Relaxed structures from a DFT study of a Si dangling bond (backed by two Si and one O) near the interface of Al2O3/SiO2 on Si(001)

They can include metastable forms and reference structures, such as a clean host or a free molecule. Learned potentials proposed many of the starting structures, and made any amorphous part.

A periodic cell (Al84H7O238Si236, charge +1), relaxed in HSE06:
565
Lattice="10.8885 10.8885 0 -10.8885 10.8885 0 -0.3053 0.1939 35.7492" pbc="T T T"
Si -3.798 7.081 0.093
Si -3.798 17.97 0.094
Si 1.057 6.565 0.284
Si 1.056 17.453 0.285
Si -1.64 9.37 0.409
Si 9.248 9.37 0.409
Si -4.275 12.027 0.434
Si 6.616 12.028 0.434
Si -1.051 4.274 0.534
Si -7.28 14.446 0.548
Si 3.609 14.446 0.548
Si -1.052 15.162 0.536
Si -6.569 9.946 0.564
Si 4.321 9.946 0.563
Si -8.886 12.679 0.632
Si 2.004 12.679 0.63
Si -5.405 8.157 1.539
Si 5.484 8.158 1.54
Si 2.691 5.436 1.615
Si -2.718 5.524 1.607
Si 0.004 8.205 1.647
Si 2.69 16.324 1.614
Si -2.718 16.413 1.608
Si 0.003 19.094 1.648
Si -5.443 13.608 1.743
Si 5.447 13.609 1.742
Si 0.157 2.723 1.771
Si -2.737 10.893 1.784
Si 8.152 10.893 1.784
Si 0.158 13.611 1.771
Si -8.018 11.029 2.024
Si 2.872 11.029 2.024
Si -6.778 6.812 2.926
Si 4.111 6.813 2.926
Si -1.298 1.375 3.045
Si -4.055 4.149 2.992
Si -1.355 6.851 3.045
Si -1.298 12.263 3.044
Si -4.056 15.038 2.992
Si -1.356 17.741 3.047
Si 1.414 4.146 3.142
Si -9.51 9.549 3.057
Si -4.099 9.493 3.07
Si 1.379 9.548 3.057
Si 6.79 9.494 3.071
Si 1.414 15.034 3.142
Si -6.655 12.345 3.318
Si 4.235 12.346 3.318
Si -2.674 2.77 4.364
Si -5.426 5.489 4.366
Si -0.003 5.484 4.435
Si -8.118 8.166 4.362
Si -2.699 8.194 4.43
Si 2.772 8.166 4.363
Si -10.861 10.909 4.43
Si 0.028 10.909 4.43
Si -2.674 13.659 4.363
Si -5.425 16.378 4.366
Si -0.003 16.373 4.434
Si -2.699 19.083 4.431
Si -5.356 10.861 4.524
Si 5.535 10.862 4.524
Si -8.105 13.712 4.527
Si 2.784 13.711 4.527
Si -1.343 4.105 5.787
Si -4.066 6.83 5.762
Si 1.403 6.832 5.755
Si -6.784 9.519 5.795
Si 4.106 9.521 5.795
Si -1.334 9.558 5.786
Si -9.496 12.287 5.786
Si -3.982 12.279 5.78
Si 1.394 12.287 5.786
Si 6.909 12.279 5.784
Si -1.344 14.995 5.786
Si -6.74 15.061 5.829
Si 4.15 15.06 5.83
Si -4.067 17.72 5.763
Si 1.402 17.722 5.755
Si -1.335 20.448 5.788
Si -2.705 5.478 7.13
Si 0.048 8.195 7.116
Si -8.139 10.913 7.13
Si 2.753 10.916 7.129
Si -5.37 13.641 7.115
Si 5.517 13.638 7.118
Si -2.704 16.369 7.13
Si 0.044 19.082 7.117
Si 0.038 2.753 7.157
Si 2.755 5.506 7.163
Si -5.411 8.176 7.157
Si 5.48 8.18 7.158
Si -2.658 10.929 7.165
Si 8.232 10.927 7.172
Si 0.038 13.644 7.154
Si 2.752 16.393 7.162
Si -1.298 1.384 8.529
Si -4.053 4.121 8.491
Si 1.402 4.128 8.519
Si -6.784 6.846 8.528
Si -1.313 6.835 8.478
Si 4.102 6.854 8.527
Si -9.488 9.545 8.482
Si 1.405 9.545 8.48
Si -4.035 9.553 8.503
Si 6.853 9.555 8.51
Si -6.752 12.283 8.459
Si -1.299 12.271 8.521
Si 4.139 12.282 8.465
Si -4.057 15.015 8.489
Si 1.402 15.016 8.521
Si -1.317 17.727 8.483
Si -2.674 2.781 9.825
Si -5.436 10.902 9.837
Si 0.066 10.882 9.849
Si 5.451 10.899 9.846
Si -8.074 13.657 9.844
Si -2.669 13.677 9.815
Si 2.809 13.655 9.844
Si -5.444 5.455 9.86
Si 0.043 5.508 9.882
Si -8.153 8.2 9.879
Si -2.651 8.196 9.862
Si 2.745 8.213 9.884
Si -10.831 10.87 9.862
Si -5.434 16.362 9.855
Si 0.038 16.396 9.88
Si -2.655 19.083 9.872
Si -9.424 12.244 11.136
Si 1.467 12.239 11.138
Si -4.066 12.314 11.101
Si 6.822 12.308 11.115
Si -1.328 4.132 11.203
Si -4.048 6.81 11.164
Si -6.786 9.537 11.238
Si -1.244 9.507 11.25
Si -1.335 15.024 11.206
Si -4.065 17.719 11.184
Si 1.396 6.876 11.279
Si 4.1 9.544 11.256
Si 4.104 15.029 11.287
Si -6.788 15.053 11.271
Si 1.394 17.757 11.284
Si -1.26 20.398 11.272
Si 0.125 2.738 12.424
Si -2.651 10.995 12.383
Si 8.205 10.972 12.416
Si 0.129 13.635 12.412
Si 5.519 13.629 12.55
Si -5.343 13.677 12.524
Si -2.736 5.476 12.565
Si -5.438 8.109 12.553
Si 5.47 8.147 12.581
Si -8.17 10.874 12.607
Si 2.736 10.916 12.608
Si -2.738 16.375 12.562
Si 2.731 5.536 12.687
Si 2.719 16.404 12.683
Si 0.09 8.183 12.761
Si 0.081 19.056 12.763
Si -1.283 1.435 13.706
Si -3.931 9.551 13.673
Si 6.862 9.626 13.746
Si -1.273 12.334 13.704
Si -6.834 12.422 13.811
Si 1.277 4.111 13.925
Si 4.123 12.304 13.877
Si 1.288 14.97 13.94
Si -4.019 4.066 13.96
Si -1.375 6.723 14.01
Si -4.022 14.983 13.982
Si -1.389 17.612 14.022
Si -6.725 6.812 14.102
Si 4.159 6.842 14.104
Si -9.447 9.611 14.184
Si 1.457 9.635 14.155
Si -5.651 10.676 14.653
Si -2.224 3.053 15.092
Si -2.473 8.476 15.132
Si 5.406 10.812 15.114
Si -2.232 13.937 15.091
Si -2.506 19.396 15.088
Si -0.559 4.857 15.222
Si -0.321 10.833 15.225
Si 10.553 10.831 15.235
Si 2.92 13.836 15.18
Si -8.013 13.894 15.212
Si -0.556 15.738 15.22
Si 5.261 15.975 15.344
Si -7.715 8.513 15.437
Si 3.181 8.562 15.423
O -1.283 9.53 15.371
Si -5.643 16.013 15.365
O -1.273 20.405 15.371
O -6.521 9.664 15.526
O 4.382 9.636 15.6
O -6.867 14.965 15.607
O 4.022 14.959 15.597
H 6.054 11.418 16.302
O -2.624 13.075 16.454
O 8.294 13.116 16.476
H -0.154 5.18 16.618
O -3.171 8.341 16.6
O 7.714 8.345 16.572
O -8.567 13.255 16.594
O 2.33 13.255 16.582
H -0.165 16.054 16.622
O -0.46 0.658 16.702
O -0.46 11.546 16.694
O -5.07 5.349 16.842
O -5.114 16.261 16.877
O -7.896 8.178 17.034
O 2.859 8.207 17
Si -1.718 12.208 17.504
Si 9.183 12.229 17.519
O -3.01 17.139 18.039
Si -2.812 18.722 18.036
O -3.003 6.239 18.06
Si -2.801 7.819 18.067
O -7.022 10.403 18.231
O 3.832 10.406 18.237
Si -8.306 13.262 18.184
Si 2.576 13.269 18.171
Si -4.378 5.409 18.29
O -2.586 11.143 18.331
Si -4.381 16.319 18.309
Si 3.225 8.914 18.409
O 8.314 11.176 18.356
O -1.064 2.438 18.518
Si -7.599 8.906 18.453
O -6.732 12.887 18.526
O 4.145 12.894 18.536
O -1.104 13.31 18.511
O -1.306 8.059 18.629
O -1.322 18.955 18.62
O 2.308 14.725 18.848
O 2.315 3.828 18.856
O -9.25 12.167 18.887
O 1.622 12.184 18.881
O -3.946 4.014 18.974
O -3.946 14.915 18.977
O 7.073 8.664 19.115
O -3.8 8.64 19.158
O -9.026 9.019 19.226
O 1.828 9.06 19.236
Si -6.547 11.49 19.317
Si 4.324 11.491 19.313
O -5.22 6.153 19.398
O 4.177 8.211 19.445
O 5.713 6.166 19.458
O -6.655 8.281 19.548
Al -3.277 10.355 19.7
Al 7.595 10.362 19.696
O -5.043 11.127 19.893
O 5.828 11.127 19.889
Al 5.715 7.771 20.036
Si -0.934 2.719 20.078
Al -5.138 7.71 20.081
Si -0.948 13.598 20.068
Si -1.223 18.914 20.249
O 0.109 3.914 20.287
Si -1.2 8.021 20.261
O 0.092 14.795 20.262
Si 1.706 14.92 20.346
Si 1.723 4.033 20.359
Si -3.815 3.795 20.574
O -1.706 9.549 20.62
O 9.16 9.551 20.617
Al -9.348 11.909 20.587
Al 1.536 11.91 20.578
Si -3.819 14.69 20.576
O -7.39 11.593 20.742
O 3.481 11.592 20.742
O -0.341 1.329 20.819
O -2.344 3.093 20.752
Si 1.567 8.78 20.778
O -0.347 12.214 20.811
O -2.355 13.973 20.753
O 0.254 18.781 20.844
Si 1.561 19.659 20.768
O -1.962 6.801 20.896
O 0.272 7.88 20.866
O -1.973 17.692 20.898
O 2.178 5.413 20.959
O -4.986 13.702 21.036
O 5.908 13.698 21.04
O 2.137 16.307 20.95
O 2.151 2.664 21.243
O 2.137 13.557 21.24
O -3.086 11.347 21.293
O 7.794 11.36 21.29
Al -4.642 12.072 21.422
Al 6.232 12.064 21.421
O -9.496 10.266 21.482
O 1.379 10.27 21.501
O -3.732 5.045 21.629
Al 9.479 10.978 21.647
O 6.006 8.163 21.683
Al -1.397 10.976 21.654
O -3.727 15.921 21.655
O -4.825 7.946 21.766
O 2.549 8.154 21.918
O 2.518 19.027 21.925
Al -2.09 5.627 22.163
Al 2.876 6.389 22.177
Al -7.336 12.809 22.241
Al 3.538 12.813 22.239
Al -2.077 16.511 22.159
Al 2.841 17.264 22.178
O 4.499 5.831 22.527
O 4.464 16.708 22.503
O -5.737 12.042 22.792
O 5.132 12.037 22.787
O -1.035 4.521 22.897
O -1.021 15.404 22.89
Al -4.637 5.959 23.045
Al -8.537 9.92 23.057
Al 2.342 9.935 23.071
Al -4.609 16.792 23.099
Al 5.564 8.651 23.239
O 10.001 10.877 23.247
Al -5.32 8.618 23.255
O -0.895 10.888 23.258
O -8.297 11.708 23.37
O 2.581 11.717 23.377
O -6.837 9.54 23.493
O -7.539 14.046 23.548
O 3.347 14.05 23.547
O -2.828 6.441 23.554
O 4.03 9.542 23.57
O -2.817 17.305 23.564
O 2.336 5.832 23.778
O 2.323 16.714 23.785
Al 4.001 4.76 23.942
Al 4.009 15.652 23.931
O -4.492 9.983 24.097
O 6.394 10.007 24.101
O -5.018 15.397 24.093
O 5.874 15.43 24.061
O 0.5 2.464 24.246
Al -5.962 10.986 24.164
Al 4.928 11.01 24.184
O -5.102 7.263 24.301
O 5.821 7.282 24.27
O 0.496 13.355 24.262
Al -0.775 3.74 24.38
Al -0.774 14.633 24.382
Al -0.703 1.155 24.484
O -0.147 7.527 24.471
Al -0.711 12.049 24.499
Al -8.688 13.071 24.521
Al 2.199 13.081 24.527
O -0.147 18.418 24.469
O -9.217 9.42 24.614
O 1.66 9.423 24.621
Al 1.041 6.28 24.844
Al -1.878 7.203 24.798
Al -1.877 18.091 24.803
O -1.926 2.359 24.901
O -1.933 13.258 24.913
Al 1.036 17.171 24.851
O -2.049 8.942 25.035
O -2.051 19.831 25.024
Al -0.137 9.261 25.242
Al -0.138 20.152 25.232
O -0.056 4.969 25.421
O -0.067 15.865 25.425
Al 7.333 9.63 25.547
Al -3.559 9.618 25.555
O 4.087 4.707 25.716
Al -7.761 9.393 25.697
Al 3.151 9.389 25.666
O -6.736 10.941 25.741
O -10.993 11.043 25.727
O -0.12 11.042 25.74
O 4.1 15.606 25.708
O 4.158 10.96 25.759
Al -4.972 15.128 25.832
Al 5.935 15.141 25.796
O -7.133 7.777 25.93
O 3.77 7.765 25.914
Al -5.494 7.194 26.028
Al 5.415 7.208 26.001
O -5.112 13.195 25.993
O 5.783 13.204 25.977
Al -3.257 13.015 26.23
Al 7.638 13.02 26.217
O -8.226 13.061 26.224
O 2.668 13.075 26.227
O -3.188 11.123 26.321
O 7.711 11.128 26.319
O -3.275 3.93 26.372
O -3.295 14.811 26.411
O 1.499 6.549 26.531
O -2.033 6.746 26.521
O 1.491 17.445 26.536
O -2.039 17.638 26.525
O -4.648 8.663 26.634
O 6.247 8.673 26.625
O -4.599 5.847 26.724
O -4.602 16.745 26.712
Al -6.569 12.599 26.834
Al 4.327 12.609 26.834
O -0.145 9.063 27.049
O -0.155 19.957 27.04
Al 0.277 5.351 27.207
Al 0.278 16.24 27.212
Al 3.317 4.696 27.261
Al -2.905 5.383 27.321
O -8.403 9.21 27.346
O 2.508 9.209 27.324
Al 3.329 15.583 27.254
Al -2.909 16.276 27.33
Al 2.639 7.446 27.543
Al -10.716 10.992 27.47
Al 0.177 10.99 27.477
O 1.639 4.219 27.565
O 1.648 15.113 27.562
Al 2.631 18.333 27.553
O -0.061 2.066 27.701
Al -1.286 7.929 27.731
O -0.056 12.956 27.713
Al -1.289 18.821 27.733
O -1.236 4.516 27.822
O -1.234 15.406 27.826
Al 1.659 2.413 27.88
Al 1.664 13.304 27.881
O 3.902 6.2 27.969
O -2.772 12.787 27.968
O 8.109 12.799 27.962
O -6.713 14.203 27.999
O 4.184 14.205 28
O 3.907 17.093 27.964
Al -2.758 10.958 28.07
Al 8.128 10.969 28.069
O -9.123 11.467 28.075
O 1.773 11.466 28.07
O -2.701 8.907 28.24
O 8.187 8.909 28.242
Al -1.419 2.863 28.433
Al -4.482 8.76 28.438
Al 6.408 8.763 28.432
O -6.527 11.587 28.41
O 4.367 11.596 28.413
Al -1.42 13.751 28.437
O -0.316 6.618 28.488
Al -7.86 10.358 28.512
Al 3.041 10.356 28.496
O -0.318 17.511 28.491
O -1.102 10.84 28.721
O 9.784 10.847 28.719
O -6.247 9.024 28.892
O 4.646 9.031 28.885
O -4.218 10.711 29.001
O 6.673 10.718 29.002
O -2.801 5.754 29.338
O -2.805 16.644 29.335
O -4.842 7.135 29.43
O 6.044 7.136 29.426
O 2.321 7.241 29.414
O 2.323 18.123 29.419
O 2.259 2.726 29.685
Al -0.983 5.3 29.663
Al -6.749 6.724 29.69
Al 4.135 6.723 29.69
Si -5.418 11.581 29.71
Si 5.472 11.587 29.713
O 2.262 13.617 29.683
Al -0.985 16.189 29.664
Al -6.852 14.149 29.774
Al 4.039 14.151 29.774
O -1.519 3.552 30.054
O -1.524 14.444 30.057
O 0.81 4.841 30.24
O -8.047 9.879 30.218
O 2.843 9.883 30.206
O -5.531 13.087 30.221
O 5.36 13.091 30.227
O 0.81 15.729 30.239
O 4.111 5.012 30.437
Si -0.928 10.754 30.368
Si 9.96 10.754 30.366
O 4.111 15.903 30.437
Si -3.768 6.471 30.466
Si -6.564 9.232 30.52
Si 4.326 9.236 30.513
Si -3.772 17.364 30.464
Al 1.234 6.695 30.729
O -1.2 9.219 30.726
O -10.317 11.064 30.7
O 0.573 11.066 30.7
Al 1.233 17.579 30.733
O -1.196 20.104 30.718
Si 1.385 3.444 30.94
O -5.735 10.55 30.946
O 5.154 10.552 30.945
O -1.946 11.815 30.935
O 8.942 11.812 30.936
Si 1.387 14.332 30.938
O -0.618 6.639 30.994
O -0.621 17.525 30.997
O -6.543 7.81 31.179
O 4.345 7.814 31.173
O -3.018 7.637 31.288
O -3.019 18.529 31.283
Al -1.445 2.505 31.48
Al -9.182 10.126 31.524
Al 1.711 10.126 31.517
Al -1.444 13.395 31.48
Si -1.471 7.906 31.585
Si -1.472 18.795 31.582
O -4.303 5.599 31.728
O 0.272 13.575 31.748
O -4.305 16.491 31.727
O 0.271 2.686 31.751
O 2.71 3.611 31.927
O 2.711 14.499 31.926
Si 3.384 5.087 31.988
O 2.242 6.154 32.028
O 1.197 8.448 31.956
Si 3.385 15.975 31.989
O 2.24 17.039 32.033
O 1.195 19.335 31.958
O -2.568 2.872 32.682
O -8.293 10.943 32.736
O 2.597 10.941 32.732
O -2.567 13.759 32.685
O 4.464 5.314 33.131
O -1.055 8.046 33.142
O 4.465 16.201 33.131
O -1.06 18.939 33.14
Si -4.838 5.552 33.293
Si -4.838 16.442 33.292
Si 0.516 8.369 33.465
Si 0.512 19.257 33.465
O 0.638 9.882 34.016
O 0.636 20.771 34.013
Si -3.147 3.116 34.114
O -4.26 4.28 34.056
Si -3.148 14.005 34.115
O -4.261 15.169 34.054
Si -8.886 10.774 34.201
Si 2.006 10.773 34.198
O -4.567 6.786 34.328
O -4.567 17.675 34.328
O 1.141 7.356 34.549
O 1.136 18.245 34.55
O -3.873 12.739 34.817
O 7.018 12.739 34.817
O -9.322 12.161 34.898
O 1.57 12.161 34.896
H -7.24 14.866 34.878
H 3.649 14.867 34.877
H -1.426 10.307 34.998
H 9.463 10.306 34.998
O -1.937 3.602 35.059
O -7.881 9.837 35.07
O 3.011 9.837 35.067
O -1.94 14.49 35.062
O -3.007 8.446 35.579
O 7.881 8.447 35.579
O -0.339 5.597 35.679
O -5.72 11.142 35.727
O 5.171 11.142 35.727
O -0.34 16.485 35.681
